Relaxed structures from a DFT study of Cl on Cu's site at the intrinsic stacking fault on (111) in Cu (Fm-3m)

They can include metastable forms and reference structures, such as a clean host or a free molecule. Learned potentials proposed many of the starting structures, and made any amorphous part.

A guest at one site (ClCu131), relaxed in r2SCAN:
132
Lattice="7.5852 -4.3793 0 0 8.7586 0 0 0 22.7193" pbc="T T T"
Cu 5.056 -2.918 2.05
Cu 1.264 -0.731 2.046
Cu 3.792 -0.73 2.048
Cu 6.32 -0.73 2.05
Cu -0.001 1.46 2.046
Cu 2.529 1.46 2.046
Cu 5.057 1.461 2.05
Cu 1.264 3.649 2.048
Cu 3.794 3.649 2.05
Cu 6.321 3.65 2.048
Cu 0.001 5.838 2.05
Cu 2.528 5.838 2.05
Cu 6.32 -3.649 4.104
Cu 2.529 -1.461 4.104
Cu 5.053 -1.458 4.105
Cu 1.264 0.73 4.101
Cu 3.794 0.73 4.104
Cu 6.321 0.73 4.106
Cu -0.001 2.92 4.104
Cu 2.529 2.92 4.104
Cu 5.061 2.922 4.105
Cu 1.264 5.105 4.105
Cu 3.793 5.109 4.106
Cu 0 7.298 4.104
Cu 6.308 -2.182 6.149
Cu 3.806 2.197 6.149
Cu 1.264 6.554 6.149
Cu 2.532 -0.002 6.16
Cu 5.057 0.001 6.169
Cu 7.584 0 6.169
Cu 1.264 2.194 6.16
Cu 6.321 2.189 6.169
Cu 2.529 4.379 6.169
Cu 5.056 4.38 6.169
Cu 7.582 4.377 6.16
Cu 3.792 6.568 6.169
Cu 5.054 -2.918 8.229
Cu 7.552 -2.9 8.172
Cu 3.793 -0.73 8.235
Cu 6.318 -0.728 8.229
Cu 2.562 1.479 8.172
Cu 5.06 1.461 8.229
Cu 6.32 3.649 8.235
Cu 1.264 3.65 8.235
Cu 3.796 3.651 8.229
Cu 0 5.836 8.229
Cu 2.529 5.836 8.229
Cu 1.264 7.99 8.172
Cu 5.052 -1.457 10.319
Cu 7.545 -1.401 10.313
Cu 3.864 0.735 10.313
Cu 6.321 0.73 10.315
Cu 5.061 2.922 10.319
Cu 7.554 2.855 10.313
Cu 2.569 2.979 10.313
Cu 1.264 5.104 10.319
Cu 3.793 5.109 10.315
Cu 6.25 5.115 10.313
Cu 2.559 7.234 10.313
Cl 1.264 0.73 10.402
Cu 3.799 -0.733 12.413
Cu 6.319 -0.725 12.408
Cu 5.062 1.459 12.408
Cu 7.582 1.456 12.408
Cu 6.315 3.646 12.413
Cu 1.264 3.656 12.413
Cu 3.794 3.654 12.408
Cu 2.532 5.835 12.408
Cu 5.052 5.838 12.408
Cu 7.543 -2.895 12.476
Cu 2.571 1.484 12.476
Cu 1.264 7.98 12.476
Cu 2.54 -1.461 14.487
Cu 5.063 -1.463 14.482
Cu 1.264 0.73 14.484
Cu 3.8 0.721 14.487
Cu 6.321 0.73 14.476
Cu 0.004 2.93 14.487
Cu 2.524 2.93 14.487
Cu 5.05 2.916 14.482
Cu 7.574 2.918 14.487
Cu 1.264 5.116 14.482
Cu 3.793 5.109 14.476
Cu 6.314 5.1 14.487
Cu 3.793 -2.19 16.539
Cu 6.322 -2.19 16.537
Cu 0 0 16.544
Cu 2.529 0 16.544
Cu 5.057 0 16.539
Cu 1.264 2.19 16.544
Cu 3.791 2.189 16.537
Cu 6.321 2.189 16.539
Cu 0 4.38 16.539
Cu 2.529 4.38 16.539
Cu 5.056 4.379 16.539
Cu 1.264 6.57 16.537
Cu 5.057 -2.919 18.594
Cu 1.264 -0.731 18.599
Cu 3.794 -0.731 18.596
Cu 6.32 -0.731 18.594
Cu -0.001 1.46 18.599
Cu 2.529 1.46 18.599
Cu 5.056 1.461 18.594
Cu 3.793 3.649 18.594
Cu 6.32 3.649 18.596
Cu 1.264 3.651 18.596
Cu 0.001 5.839 18.594
Cu 2.527 5.839 18.594
Cu 2.529 -1.461 20.653
Cu 5.056 -1.46 20.655
Cu 1.264 0.73 20.655
Cu 3.794 0.73 20.653
Cu 6.321 0.73 20.652
Cu -0.001 2.921 20.653
Cu 2.529 2.921 20.653
Cu 5.057 2.92 20.655
Cu 7.584 2.918 20.653
Cu 1.264 5.109 20.655
Cu 3.793 5.109 20.652
Cu 6.319 5.109 20.653
Cu 6.32 -2.189 22.709
Cu -0.001 0 22.709
Cu 2.529 0 22.709
Cu 5.057 0.001 22.711
Cu 7.584 0 22.711
Cu 1.264 2.19 22.709
Cu 3.793 2.19 22.709
Cu 6.322 2.189 22.711
Cu 2.529 4.379 22.711
Cu 5.057 4.38 22.711
Cu 1.264 6.568 22.709
Cu 3.792 6.568 22.711

A guest at one site (ClCu131), relaxed in r2SCAN:
132
Lattice="7.5852 -4.3793 0 0 8.7586 0 0 0 22.7193" pbc="T T T"
Cu 5.057 -2.92 2.041
Cu 7.584 -2.919 2.04
Cu 3.793 -0.731 2.04
Cu 6.316 -0.727 2.04
Cu 2.528 1.46 2.035
Cu 5.058 1.46 2.04
Cu 1.263 3.65 2.04
Cu 3.794 3.65 2.04
Cu 6.326 3.652 2.04
Cu 0 5.839 2.041
Cu 2.528 5.833 2.04
Cu 1.264 8.027 2.04
Cu 6.32 -3.648 4.104
Cu 5.056 -1.461 4.104
Cu 7.57 -1.451 4.084
Cu 1.261 0.728 4.093
Cu 3.796 0.728 4.093
Cu 6.322 0.731 4.104
Cu 2.528 2.924 4.093
Cu 5.072 2.928 4.084
Cu 1.262 5.109 4.104
Cu 3.794 5.109 4.104
Cu 0.001 7.297 4.104
Cu 2.528 7.281 4.084
Cu 2.528 -0.04 6.103
Cu 1.23 2.21 6.103
Cu 3.827 2.21 6.103
Cu 6.318 -2.19 6.167
Cu 5.06 -0.002 6.168
Cu 7.584 0.002 6.167
Cu 6.323 2.189 6.167
Cu 2.528 4.383 6.168
Cu 5.058 4.382 6.167
Cu 7.582 4.377 6.168
Cu 1.263 6.567 6.167
Cu 3.794 6.567 6.167
Cu 5.057 -2.92 8.248
Cu 7.516 -2.917 8.247
Cu 3.825 -0.791 8.247
Cu 5.126 1.462 8.247
Cu 1.227 3.708 8.247
Cu 3.829 3.708 8.247
Cu 0 5.839 8.248
Cu 1.232 7.968 8.247
Cu 6.319 -0.729 8.251
Cl 2.528 1.46 8.327
Cu 6.323 3.651 8.251
Cu 2.528 5.836 8.251
Cu 6.317 -3.646 10.334
Cu 5.056 -1.465 10.334
Cu 7.575 -1.454 10.342
Cu 6.325 0.734 10.334
Cu 5.067 2.925 10.342
Cu 1.259 5.111 10.334
Cu 3.798 5.111 10.334
Cu 0.001 7.293 10.334
Cu 2.528 7.287 10.342
Cu 1.22 0.705 10.407
Cu 3.836 0.705 10.407
Cu 2.528 2.97 10.407
Cu 5.057 -2.92 12.41
Cu 7.578 -2.909 12.42
Cu 3.787 -0.741 12.42
Cu 6.311 -0.724 12.417
Cu 2.528 1.46 12.416
Cu 5.064 1.47 12.42
Cu 1.252 3.651 12.42
Cu 3.805 3.651 12.42
Cu 6.331 3.655 12.417
Cu 0 5.839 12.41
Cu 2.528 5.828 12.417
Cu 1.269 8.017 12.42
Cu 6.322 -3.647 14.477
Cu 5.054 -1.46 14.477
Cu 7.583 -1.459 14.479
Cu 1.264 0.73 14.478
Cu 3.793 0.73 14.478
Cu 6.32 0.732 14.477
Cu 2.528 2.92 14.478
Cu 5.059 2.921 14.479
Cu 1.263 5.107 14.477
Cu 3.794 5.107 14.477
Cu 0.002 7.299 14.477
Cu 2.528 7.297 14.479
Cu 6.32 -2.188 16.532
Cu 2.528 -0.001 16.534
Cu 5.058 -0.001 16.534
Cu 7.584 0 16.532
Cu 1.263 2.19 16.534
Cu 3.794 2.19 16.534
Cu 6.322 2.191 16.532
Cu 2.528 4.381 16.534
Cu 5.058 4.379 16.532
Cu 7.584 4.379 16.534
Cu 1.265 6.568 16.532
Cu 3.792 6.568 16.532
Cu 5.057 -2.92 18.589
Cu 7.584 -2.919 18.589
Cu 3.793 -0.731 18.589
Cu 6.321 -0.73 18.593
Cu 2.528 1.46 18.59
Cu 5.058 1.46 18.589
Cu 6.321 3.65 18.593
Cu 1.264 3.65 18.589
Cu 3.793 3.65 18.589
Cu 0 5.839 18.589
Cu 2.528 5.839 18.593
Cu 1.264 8.028 18.589
Cu 6.321 -3.648 20.647
Cu 2.528 -1.46 20.645
Cu 5.056 -1.461 20.647
Cu 1.264 0.73 20.643
Cu 3.793 0.73 20.643
Cu 6.321 0.731 20.647
Cu 0 2.92 20.645
Cu 2.528 2.92 20.643
Cu 5.057 2.92 20.645
Cu 1.263 5.109 20.647
Cu 3.794 5.109 20.647
Cu 0.001 7.298 20.647
Cu 6.32 -2.188 22.704
Cu 0.002 0.001 22.702
Cu 2.528 -0.001 22.7
Cu 5.055 0.001 22.702
Cu 7.583 0 22.704
Cu 1.263 2.19 22.7
Cu 3.794 2.19 22.7
Cu 6.322 2.191 22.704
Cu 2.528 4.377 22.702
Cu 5.058 4.379 22.704
Cu 1.265 6.567 22.704
Cu 3.792 6.567 22.704

A guest at one site (ClCu131), relaxed in r2SCAN:
132
Lattice="7.5852 -4.3793 0 0 8.7586 0 0 0 22.7193" pbc="T T T"
Cu 5.042 -2.911 2.02
Cu 1.268 -0.732 2.028
Cu 3.793 -0.728 2.04
Cu 6.319 -0.73 2.04
Cu 0 1.464 2.028
Cu 2.543 1.468 2.02
Cu 5.058 1.458 2.04
Cu 1.266 3.649 2.04
Cu 6.317 3.647 2.028
Cu 3.792 3.651 2.04
Cu 0 5.822 2.02
Cu 2.527 5.837 2.04
Cu 6.283 -3.628 4.036
Cu 1.302 0.752 4.036
Cu 0 7.255 4.036
Cu 2.535 -1.463 4.103
Cu 5.056 -1.457 4.104
Cu 3.795 0.729 4.104
Cu 6.318 0.728 4.104
Cu 0 2.927 4.103
Cu 2.529 2.923 4.104
Cu 5.051 2.916 4.103
Cu 1.267 5.107 4.104
Cu 3.79 5.108 4.104
Cu 3.792 -2.189 6.187
Cu 6.286 -2.13 6.186
Cl 0 0 6.197
Cu 2.598 0 6.186
Cu 5.057 0 6.187
Cu 6.287 2.129 6.186
Cu 1.299 2.25 6.186
Cu 3.793 2.19 6.187
Cu 0 4.379 6.187
Cu 2.528 4.379 6.187
Cu 4.987 4.38 6.186
Cu 1.299 6.509 6.186
Cu 5.049 -2.915 8.27
Cu 1.303 -0.752 8.337
Cu 3.795 -0.728 8.269
Cu 6.318 -0.728 8.269
Cu 0 1.505 8.337
Cu 2.536 1.464 8.27
Cu 5.057 1.456 8.269
Cu 6.282 3.627 8.337
Cu 1.267 3.651 8.269
Cu 3.79 3.651 8.269
Cu 0 5.831 8.27
Cu 2.528 5.836 8.269
Cu 6.316 -3.647 10.348
Cu 5.057 -1.457 10.337
Cu 1.269 0.733 10.348
Cu 3.795 0.728 10.337
Cu 6.319 0.729 10.337
Cu 2.528 2.922 10.337
Cu 1.267 5.108 10.337
Cu 3.79 5.108 10.337
Cu 0 7.294 10.348
Cu 2.543 -1.468 10.358
Cu 0 2.937 10.358
Cu 5.042 2.911 10.358
Cu 5.055 -2.919 12.405
Cu 1.265 -0.73 12.414
Cu 3.791 -0.726 12.413
Cu 6.319 -0.733 12.413
Cu 0 1.46 12.414
Cu 2.53 1.461 12.405
Cu 5.06 1.459 12.413
Cu 1.267 3.647 12.413
Cu 6.321 3.649 12.414
Cu 3.794 3.653 12.413
Cu 0 5.837 12.405
Cu 2.525 5.838 12.413
Cu 6.32 -3.649 14.471
Cu 2.529 -1.46 14.473
Cu 5.055 -1.461 14.469
Cu 1.266 0.731 14.471
Cu 3.793 0.732 14.469
Cu 6.323 0.729 14.469
Cu 0 2.921 14.473
Cu 2.53 2.919 14.469
Cu 5.056 2.919 14.473
Cu 1.263 5.108 14.469
Cu 3.793 5.111 14.469
Cu 0 7.297 14.471
Cu 3.793 -2.19 16.53
Cu 6.32 -2.189 16.526
Cu 0 0 16.526
Cu 2.53 0 16.526
Cu 5.057 0 16.525
Cu 1.265 2.191 16.526
Cu 3.793 2.19 16.53
Cu 6.321 2.189 16.526
Cu 0 4.379 16.53
Cu 2.528 4.379 16.525
Cu 5.056 4.38 16.526
Cu 1.265 6.568 16.526
Cu 5.056 -2.919 18.582
Cu 1.265 -0.73 18.58
Cu 3.793 -0.728 18.584
Cu 6.32 -0.73 18.584
Cu 0 1.46 18.58
Cu 2.529 1.46 18.582
Cu 5.058 1.459 18.584
Cu 1.266 3.649 18.584
Cu 6.321 3.649 18.58
Cu 3.792 3.651 18.584
Cu 0 5.839 18.582
Cu 2.527 5.838 18.584
Cu 6.32 -3.649 20.636
Cu 2.527 -1.459 20.638
Cu 5.055 -1.46 20.641
Cu 1.265 0.73 20.636
Cu 3.794 0.732 20.641
Cu 6.322 0.728 20.641
Cu 0 2.918 20.638
Cu 2.53 2.92 20.641
Cu 5.059 2.921 20.638
Cu 1.263 5.107 20.641
Cu 3.792 5.111 20.641
Cu 0 7.298 20.636
Cu 3.787 -2.187 22.696
Cu 6.32 -2.189 22.694
Cu 0 0 22.69
Cu 2.53 0.001 22.694
Cu 5.057 0 22.696
Cu 1.266 2.19 22.694
Cu 3.798 2.193 22.696
Cu 6.321 2.188 22.694
Cu 0 4.373 22.696
Cu 2.528 4.379 22.696
Cu 5.056 4.38 22.694
Cu 1.264 6.567 22.694

A guest at one site (ClCu131), relaxed in r2SCAN:
132
Lattice="7.5852 -4.3793 0 0 8.7586 0 0 0 22.7193" pbc="T T T"
Cu 5.057 -2.92 2.059
Cu 7.516 -2.92 2.059
Cu 3.827 -0.79 2.059
Cu 6.321 -0.73 2.059
Cl 2.528 1.46 2.058
Cu 5.126 1.46 2.059
Cu 6.321 3.649 2.059
Cu 1.229 3.71 2.059
Cu 3.827 3.71 2.059
Cu 0 5.839 2.059
Cu 2.528 5.839 2.059
Cu 1.229 7.969 2.059
Cu 6.318 -3.648 4.143
Cu 5.057 -1.463 4.143
Cu 7.578 -1.456 4.144
Cu 6.324 0.731 4.143
Cu 5.064 2.923 4.144
Cu 1.261 5.111 4.143
Cu 3.795 5.111 4.143
Cu 0 7.295 4.143
Cu 2.528 7.291 4.144
Cu 1.226 0.708 4.21
Cu 3.831 0.708 4.21
Cu 2.528 2.964 4.21
Cu 3.795 -2.19 6.207
Cu 6.32 -2.191 6.207
Cu 2.528 -0.005 6.218
Cu 5.072 -0.009 6.226
Cu 1.26 2.192 6.218
Cu 3.797 2.192 6.218
Cu 6.322 2.188 6.207
Cu 0.001 4.381 6.207
Cu 2.528 4.397 6.226
Cu 5.056 4.381 6.207
Cu 7.57 4.371 6.226
Cu 1.262 6.569 6.207
Cu 5.057 -2.92 8.269
Cu 7.584 -2.92 8.27
Cu 3.794 -0.731 8.27
Cu 6.326 -0.733 8.269
Cu 2.528 1.46 8.274
Cu 5.058 1.459 8.27
Cu 6.316 3.647 8.269
Cu 1.264 3.651 8.27
Cu 3.793 3.651 8.27
Cu 0 5.839 8.269
Cu 2.528 5.845 8.269
Cu 1.263 8.028 8.27
Cu 2.528 -1.459 10.331
Cu 5.059 -1.46 10.328
Cu 1.263 0.729 10.331
Cu 3.794 0.729 10.331
Cu 6.322 0.728 10.328
Cu 0.001 2.919 10.331
Cu 2.528 2.921 10.331
Cu 5.056 2.919 10.331
Cu 7.583 2.92 10.328
Cu 1.265 5.111 10.328
Cu 3.792 5.111 10.328
Cu 6.32 5.107 10.328
Cu 5.057 -2.92 12.395
Cu 7.584 -2.92 12.395
Cu 3.793 -0.731 12.395
Cu 6.321 -0.73 12.399
Cu 2.528 1.46 12.395
Cu 5.058 1.46 12.395
Cu 6.321 3.65 12.399
Cu 1.264 3.65 12.395
Cu 3.793 3.65 12.395
Cu 0 5.839 12.395
Cu 2.528 5.839 12.399
Cu 1.264 8.028 12.395
Cu 6.321 -3.648 14.457
Cu 2.528 -1.46 14.455
Cu 5.056 -1.461 14.457
Cu 1.264 0.73 14.453
Cu 3.793 0.73 14.453
Cu 6.321 0.731 14.457
Cu -0.001 2.92 14.455
Cu 2.528 2.92 14.453
Cu 5.057 2.92 14.455
Cu 1.263 5.109 14.457
Cu 3.794 5.109 14.457
Cu 0.001 7.298 14.457
Cu 6.32 -2.188 16.513
Cu 0.002 0.001 16.51
Cu 2.528 -0.001 16.508
Cu 5.055 0.001 16.51
Cu 7.583 0 16.513
Cu 1.263 2.19 16.508
Cu 3.794 2.19 16.508
Cu 6.322 2.191 16.513
Cu 2.528 4.377 16.51
Cu 5.059 4.379 16.513
Cu 1.265 6.567 16.513
Cu 3.792 6.567 16.513
Cu 5.057 -2.92 18.568
Cu 7.584 -2.919 18.566
Cu 3.793 -0.731 18.566
Cu 6.316 -0.727 18.568
Cu 2.528 1.46 18.562
Cu 5.058 1.461 18.566
Cu 1.263 3.65 18.566
Cu 3.794 3.65 18.566
Cu 6.326 3.652 18.568
Cu 0 5.839 18.568
Cu 2.528 5.833 18.568
Cu 1.264 8.027 18.566
Cu 6.32 -3.648 20.63
Cu 5.056 -1.461 20.63
Cu 7.57 -1.451 20.611
Cu 1.26 0.727 20.619
Cu 3.797 0.727 20.619
Cu 6.322 0.732 20.63
Cu 2.528 2.924 20.619
Cu 5.072 2.928 20.611
Cu 1.262 5.109 20.63
Cu 3.795 5.109 20.63
Cu 0.001 7.297 20.63
Cu 2.528 7.281 20.611
Cu 2.528 -0.044 22.627
Cu 1.226 2.212 22.627
Cu 3.831 2.212 22.627
Cu 3.795 -2.192 22.694
Cu 6.318 -2.191 22.694
Cu 5.064 -0.004 22.694
Cu 6.324 2.188 22.694
Cu 0 4.383 22.694
Cu 2.528 4.387 22.694
Cu 5.057 4.383 22.694
Cu 7.578 4.375 22.694
Cu 1.261 6.567 22.694

A guest at one site (ClCu131), relaxed in r2SCAN:
132
Lattice="7.5852 -4.3793 0 0 8.7586 0 0 0 22.7193" pbc="T T T"
Cu 5.05 -2.916 2.079
Cu 1.302 -0.752 2.146
Cu 3.795 -0.728 2.078
Cu 6.318 -0.728 2.078
Cu 0 1.504 2.146
Cu 2.535 1.464 2.079
Cu 5.057 1.457 2.078
Cu 6.283 3.627 2.146
Cu 1.267 3.651 2.078
Cu 3.79 3.651 2.078
Cu 0 5.831 2.079
Cu 2.528 5.836 2.078
Cu 5.058 -1.458 4.142
Cu 3.794 0.728 4.142
Cu 6.319 0.73 4.142
Cu 2.527 2.921 4.142
Cu 1.266 5.109 4.142
Cu 3.792 5.108 4.142
Cu 6.317 -3.647 4.154
Cu 2.543 -1.468 4.162
Cu 1.268 0.732 4.154
Cu 0 2.937 4.162
Cu 5.042 2.911 4.162
Cu 0 7.294 4.154
Cu 3.798 -2.192 6.205
Cu 6.321 -2.188 6.207
Cu 0 0 6.211
Cu 2.53 -0.001 6.207
Cu 5.057 0 6.205
Cu 1.264 2.191 6.207
Cu 3.788 2.187 6.205
Cu 6.32 2.189 6.207
Cu 0 4.385 6.205
Cu 2.528 4.379 6.205
Cu 5.055 4.379 6.207
Cu 1.266 6.568 6.207
Cu 5.058 -2.92 8.263
Cu 1.265 -0.73 8.264
Cu 3.793 -0.731 8.26
Cu 6.322 -0.728 8.26
Cu 0 1.461 8.264
Cu 2.527 1.459 8.263
Cu 5.055 1.46 8.26
Cu 3.792 3.648 8.26
Cu 6.32 3.649 8.264
Cu 1.263 3.651 8.26
Cu 0 5.841 8.263
Cu 2.53 5.839 8.26
Cu 6.321 -3.649 10.323
Cu 2.529 -1.46 10.323
Cu 5.057 -1.459 10.321
Cu 1.264 0.73 10.323
Cu 3.793 0.729 10.321
Cu 6.32 0.73 10.321
Cu 0 2.921 10.323
Cu 2.528 2.92 10.321
Cu 5.056 2.919 10.323
Cu 1.265 5.109 10.321
Cu 3.792 5.108 10.321
Cu 0 7.299 10.323
Cu 5.056 -2.919 12.387
Cu 1.264 -0.73 12.386
Cu 3.793 -0.729 12.389
Cu 6.32 -0.73 12.389
Cu 0 1.46 12.386
Cu 2.529 1.46 12.387
Cu 5.057 1.459 12.389
Cu 1.265 3.649 12.389
Cu 6.321 3.649 12.386
Cu 3.792 3.65 12.389
Cu 0 5.838 12.387
Cu 2.528 5.838 12.389
Cu 6.32 -3.649 14.446
Cu 2.527 -1.459 14.447
Cu 5.055 -1.46 14.449
Cu 1.265 0.73 14.446
Cu 3.793 0.731 14.449
Cu 6.322 0.728 14.449
Cu 0 2.918 14.447
Cu 2.53 2.92 14.449
Cu 5.058 2.92 14.447
Cu 1.263 5.108 14.449
Cu 3.792 5.111 14.449
Cu 0 7.298 14.446
Cu 3.788 -2.187 16.504
Cu 6.32 -2.189 16.503
Cu 0 0 16.499
Cu 2.53 0.001 16.503
Cu 5.057 0 16.504
Cu 1.266 2.19 16.503
Cu 3.798 2.192 16.504
Cu 6.321 2.188 16.503
Cu 0 4.374 16.504
Cu 2.528 4.379 16.504
Cu 5.055 4.38 16.503
Cu 1.264 6.567 16.503
Cu 5.042 -2.911 18.548
Cu 2.543 1.468 18.548
Cu 0 5.822 18.548
Cu 1.268 -0.732 18.556
Cu 3.794 -0.728 18.567
Cu 6.319 -0.73 18.567
Cu 0 1.465 18.556
Cu 5.058 1.458 18.567
Cu 1.266 3.649 18.567
Cu 6.317 3.647 18.556
Cu 3.792 3.651 18.567
Cu 2.527 5.837 18.567
Cu 6.283 -3.627 20.563
Cu 2.535 -1.464 20.63
Cu 5.057 -1.457 20.631
Cu 3.795 0.728 20.631
Cu 6.318 0.728 20.631
Cu 1.302 0.752 20.563
Cu 0 2.927 20.63
Cu 2.528 2.923 20.631
Cu 5.05 2.916 20.63
Cu 1.267 5.108 20.631
Cu 3.79 5.108 20.631
Cu 0 7.255 20.563
Cu 3.793 -2.19 22.714
Cu 6.286 -2.129 22.714
Cl 0 0 22.714
Cu 2.598 0 22.714
Cu 5.057 0 22.714
Cu 6.286 2.129 22.714
Cu 1.299 2.25 22.714
Cu 3.793 2.19 22.714
Cu 0 4.379 22.714
Cu 2.528 4.379 22.714
Cu 4.987 4.379 22.714
Cu 1.299 6.509 22.714
